Relaxed structures from a DFT study of these cases:
- cleavage on the (110) plane of HfN (Fm-3m)
- the (110) surface of HfN (Fm-3m)

They can include metastable forms, forms that only their symmetry keeps from distorting, and reference structures, such as a clean host or a free molecule. Many lattices were held, and may come from another functional. Learned potentials proposed many of the starting structures, and made any amorphous part.

A slab (10 Hf and 10 N atoms), relaxed in r2SCAN with the first 4 atoms held:
20
Lattice="3.198 0 0 0 4.5226 0 0 0 26.9" pbc="T T F"
N 1.599 0 12.646
Hf 1.599 2.261 12.646
Hf 0 0 14.245
N 0 2.261 14.245
N 1.599 0 6.347
Hf 1.599 2.261 6.272
Hf 0 0 7.745
N 0 2.261 7.811
N 1.599 0 9.444
Hf 1.599 2.261 9.41
N 0 2.261 11.03
Hf 0 0 11.054
Hf 1.599 2.261 15.836
N 1.599 0 15.86
N 0 2.261 17.447
Hf 0 0 17.481
N 1.599 0 19.08
Hf 1.599 2.261 19.146
N 0 2.261 20.544
Hf 0 0 20.619

A slab (10 Hf and 10 N atoms, net moment 1.6 μB), relaxed in r2SCAN with the first 4 atoms held:
20
Lattice="3.198 0 0 0 4.5226 0 0 0 26.9" pbc="T T F"
Hf 1.6 2.26 12.646
N 1.6 4.522 12.646
N 0.001 2.26 14.245
Hf 0.001 4.522 14.245
Hf 1.6 2.26 6.277
N 1.6 4.522 6.37
N 0.001 2.26 7.8
Hf 0.001 4.522 7.756
Hf 1.6 2.26 9.412
N 1.6 4.522 9.451
N 0.001 2.26 11.033
Hf 0.001 4.522 11.058
Hf 1.6 2.26 15.833
N 1.6 4.522 15.858
N 0.001 2.26 17.44
Hf 0.001 4.522 17.479
Hf 1.6 2.26 19.135
N 1.6 4.522 19.091
N 0.001 2.26 20.521
Hf 0.001 4.522 20.614

A slab (20 Hf and 20 N atoms, net moment 3.2 μB), relaxed in r2SCAN with the first 8 atoms held:
40
Lattice="0 4.5226 0 -6.3959 0 0 0 0 26.9" pbc="T T F"
N -4.797 0 12.646
N -1.599 0 12.646
Hf -4.797 2.261 12.646
Hf -1.599 2.261 12.646
Hf -3.198 0 14.245
Hf 0 0 14.245
N -3.198 2.261 14.245
N 0 2.261 14.245
Hf -4.797 2.261 6.278
Hf -1.599 2.261 6.278
N -4.797 0 6.371
N -1.599 0 6.371
Hf -3.198 0 7.757
Hf 0 0 7.757
N -3.198 2.261 7.802
N 0 2.261 7.802
Hf -4.797 2.261 9.412
Hf -1.599 2.261 9.412
N -4.797 0 9.451
N -1.599 0 9.451
N -3.198 2.261 11.033
N 0 2.261 11.033
Hf -3.198 0 11.059
Hf 0 0 11.059
Hf -4.797 2.261 15.832
Hf -1.599 2.261 15.832
N -4.797 0 15.858
N -1.599 0 15.858
N -3.198 2.261 17.44
N 0 2.261 17.44
Hf -3.198 0 17.479
Hf 0 0 17.479
N -4.797 0 19.089
N -1.599 0 19.089
Hf -4.797 2.261 19.134
Hf -1.599 2.261 19.134
N -3.198 2.261 20.519
N 0 2.261 20.519
Hf -3.198 0 20.613
Hf 0 0 20.613

A slab (20 Hf and 20 N atoms), relaxed in r2SCAN with the first 12 atoms held:
40
Lattice="0 4.5226 0 -6.3959 0 0 0 0 28.5" pbc="T T F"
N -4.797 0 12.646
N -1.599 0 12.646
Hf -4.797 2.261 12.646
Hf -1.599 2.261 12.646
Hf -3.198 0 14.245
Hf 0 0 14.245
N -3.198 2.261 14.245
N 0 2.261 14.245
N -4.797 0 15.844
N -1.599 0 15.844
Hf -4.797 2.261 15.844
Hf -1.599 2.261 15.844
N -4.797 0 6.331
Hf -4.797 2.261 6.464
Hf -6.368 0 7.844
Hf -3.225 0 7.844
N -6.324 2.261 7.837
N -3.27 2.261 7.837
Hf -1.599 2.261 9.296
N -4.797 0 9.429
N -1.599 0 9.482
Hf -4.797 2.261 9.54
Hf -3.194 0 11.047
Hf -0.004 0 11.047
N -3.154 2.261 11.036
N -0.044 2.261 11.036
Hf -3.194 0 17.443
Hf -0.004 0 17.443
N -3.154 2.261 17.453
N -0.044 2.261 17.453
N -1.599 0 19.008
Hf -4.797 2.261 18.95
N -4.797 0 19.061
Hf -1.599 2.261 19.194
Hf -6.368 0 20.646
Hf -3.225 0 20.646
N -6.324 2.261 20.653
N -3.27 2.261 20.653
Hf -4.797 2.261 22.026
N -4.797 0 22.159

A slab (20 Hf and 20 N atoms, net moment 3.2 μB), relaxed in r2SCAN with the first 8 atoms held:
40
Lattice="3.198 -4.5226 0 3.198 4.5226 0 0 0 26.9" pbc="T T F"
Hf 1.599 -2.261 12.646
N 1.599 0 12.646
N 4.797 0 12.646
Hf 1.599 2.261 12.646
N 3.198 -2.261 14.245
Hf 0 0 14.245
Hf 3.198 0 14.245
N 3.198 2.261 14.245
Hf 1.599 -2.261 6.278
Hf 1.599 2.261 6.278
N 1.599 0 6.371
N 4.797 0 6.371
N 3.198 -2.261 7.802
Hf 0 0 7.757
Hf 3.198 0 7.757
N 3.198 2.261 7.802
Hf 1.599 -2.261 9.412
Hf 1.599 2.261 9.412
N 1.599 0 9.451
N 4.797 0 9.451
N 3.198 -2.261 11.033
N 3.198 2.261 11.033
Hf 0 0 11.059
Hf 3.198 0 11.059
Hf 1.599 -2.261 15.832
Hf 1.599 2.261 15.832
N 1.599 0 15.858
N 4.797 0 15.858
N 3.198 -2.261 17.44
N 3.198 2.261 17.44
Hf 0 0 17.479
Hf 3.198 0 17.479
Hf 1.599 -2.261 19.134
N 1.599 0 19.089
N 4.797 0 19.089
Hf 1.599 2.261 19.134
N 3.198 -2.261 20.519
N 3.198 2.261 20.519
Hf 0 0 20.613
Hf 3.198 0 20.613

A slab (20 Hf and 20 N atoms), relaxed in r2SCAN with the first 12 atoms held:
40
Lattice="3.198 -4.5226 0 3.198 4.5226 0 0 0 28.5" pbc="T T F"
Hf 1.599 -2.261 12.646
N 1.599 0 12.646
N 4.797 0 12.646
Hf 1.599 2.261 12.646
N 3.198 -2.261 14.245
Hf 0 0 14.245
Hf 3.198 0 14.245
N 3.198 2.261 14.245
Hf 1.599 -2.261 15.844
N 1.599 0 15.844
N 4.797 0 15.844
Hf 1.599 2.261 15.844
N 1.599 0.272 6.432
Hf 4.797 -2.26 6.46
N 3.26 -2.258 7.847
Hf 0.049 0.021 7.818
Hf 3.15 0.021 7.818
N 3.137 2.264 7.847
N 1.599 -0.029 9.423
N 4.797 0.002 9.447
Hf 4.797 2.246 9.363
Hf 4.797 -2.254 9.528
N 3.165 -2.263 11.05
Hf 3.198 -0.005 11.037
N 3.231 2.259 11.05
Hf 3.198 4.517 11.037
N 3.231 -2.263 17.44
N 3.165 2.259 17.44
Hf 3.198 -0.005 17.453
Hf 3.198 4.517 17.453
Hf 1.599 -2.254 18.961
N 1.599 0.002 19.043
N 4.797 -0.029 19.067
Hf 1.599 2.246 19.127
N 3.137 -2.258 20.642
N 3.26 2.264 20.642
Hf 3.247 0.021 20.671
Hf 6.347 0.021 20.671
Hf 1.599 -2.26 22.029
N 4.797 0.272 22.058

A slab (20 Hf and 20 N atoms, net moment 1.1 μB), relaxed in r2SCAN with the first 12 atoms held:
40
Lattice="0 4.5226 0 -6.3959 0 0 0 0 28.5" pbc="T T F"
N -4.797 0 12.646
N -1.599 0 12.646
Hf -4.797 2.261 12.646
Hf -1.599 2.261 12.646
Hf -3.198 0 14.245
Hf 0 0 14.245
N -3.198 2.261 14.245
N 0 2.261 14.245
N -4.797 0 15.844
N -1.599 0 15.844
Hf -4.797 2.261 15.844
Hf -1.599 2.261 15.844
N -4.797 0 6.327
Hf -4.797 2.261 6.473
N -6.336 2.261 7.837
N -3.257 2.261 7.837
Hf -6.363 0 7.856
Hf -3.231 0 7.856
Hf -1.599 2.261 9.311
N -4.797 0 9.426
N -1.599 0 9.467
Hf -4.797 2.261 9.537
Hf -3.195 0 11.046
Hf -0.002 0 11.046
N -3.155 2.261 11.039
N -0.042 2.261 11.039
Hf -3.195 0 17.444
Hf -0.002 0 17.444
N -3.155 2.261 17.451
N -0.042 2.261 17.451
N -1.599 0 19.023
Hf -4.797 2.261 18.953
N -4.797 0 19.063
Hf -1.599 2.261 19.179
Hf -6.363 0 20.634
Hf -3.231 0 20.634
N -6.336 2.261 20.652
N -3.257 2.261 20.652
Hf -4.797 2.261 22.017
N -4.797 0 22.163
